Relaxed crystal structures

HgCr2Se4 (Fd-3m), relaxed in r2SCAN:
{"group": "Fd-3m", "origin": 2, "cell": {"a": 10.827}, "sites": [["Hg", "8a", 0.125, 0.125, 0.125], ["Cr", "16d", 0.5, 0.5, 0.5], ["Se", "32e", 0.2654, 0.2654, 0.2654]]}

NaCrSe2 (R-3m), relaxed in r2SCAN:
{"group": "R-3m", "cell": {"a": 3.761, "c": 20.29}, "sites": [["Na", "3a", 0, 0, 0], ["Cr", "3b", 0, 0, 0.5], ["Se", "6c", 0, 0, 0.2342]]}

NaCrSe2 (Fd-3m), relaxed in r2SCAN:
{"group": "Fd-3m", "origin": 2, "cell": {"a": 10.924}, "sites": [["Na", "16c", 0, 0, 0], ["Cr", "16d", 0.5, 0.5, 0.5], ["Se", "32e", 0.2639, 0.2639, 0.2639]]}

CaCr2Se4 (Fd-3m), relaxed in r2SCAN:
{"group": "Fd-3m", "origin": 2, "cell": {"a": 11.084}, "sites": [["Ca", "8a", 0.125, 0.125, 0.125], ["Cr", "16d", 0.5, 0.5, 0.5], ["Se", "32e", 0.2682, 0.2682, 0.2682]]}

CrSbSe3 (Pnma), relaxed in r2SCAN:
{"group": "Pnma", "cell": {"a": 9.375, "b": 3.815, "c": 13.563}, "sites": [["Cr", "4c", 0.1544, 0.25, 0.0441], ["Sb", "4c", 0.0358, 0.25, 0.6556], ["Se", "4c", 0.1753, 0.25, 0.4843], ["Se", "4c", 0.2842, 0.25, 0.2108], ["Se", "4c", 0.4997, 0.25, 0.6065]]}

LiCrSe2 (Fd-3m), relaxed in r2SCAN:
{"group": "Fd-3m", "origin": 2, "cell": {"a": 10.565}, "sites": [["Li", "16c", 0, 0, 0], ["Cr", "16d", 0.5, 0.5, 0.5], ["Se", "32e", 0.2579, 0.2579, 0.2579]]}

TlCrSe2 (R-3m), relaxed in r2SCAN:
{"group": "R-3m", "cell": {"a": 3.804, "c": 22.603}, "sites": [["Tl", "3a", 0, 0, 0], ["Cr", "3b", 0, 0, 0.5], ["Se", "6c", 0, 0, 0.2263]]}

KCrSe2 (Fd-3m), relaxed in r2SCAN:
{"group": "Fd-3m", "origin": 2, "cell": {"a": 11.409}, "sites": [["K", "16c", 0, 0, 0], ["Cr", "16d", 0.5, 0.5, 0.5], ["Se", "32e", 0.2707, 0.2707, 0.2707]]}

InCrSe2 (Fd-3m), relaxed in r2SCAN:
{"group": "Fd-3m", "origin": 2, "cell": {"a": 11.234}, "sites": [["In", "16c", 0, 0, 0], ["Cr", "16d", 0.5, 0.5, 0.5], ["Se", "32e", 0.2642, 0.2642, 0.2642]]}

SrCr2Se4 (Imma), relaxed in r2SCAN:
{"group": "Imma", "cell": {"a": 7.768, "b": 7.924, "c": 10.914}, "sites": [["Sr", "4a", 0, 0, 0], ["Cr", "4b", 0, 0, 0.5], ["Cr", "4c", 0.25, 0.25, 0.25], ["Se", "8h", 0, 0.0295, 0.2681], ["Se", "8i", 0.2138, 0.25, 0.4894]]}
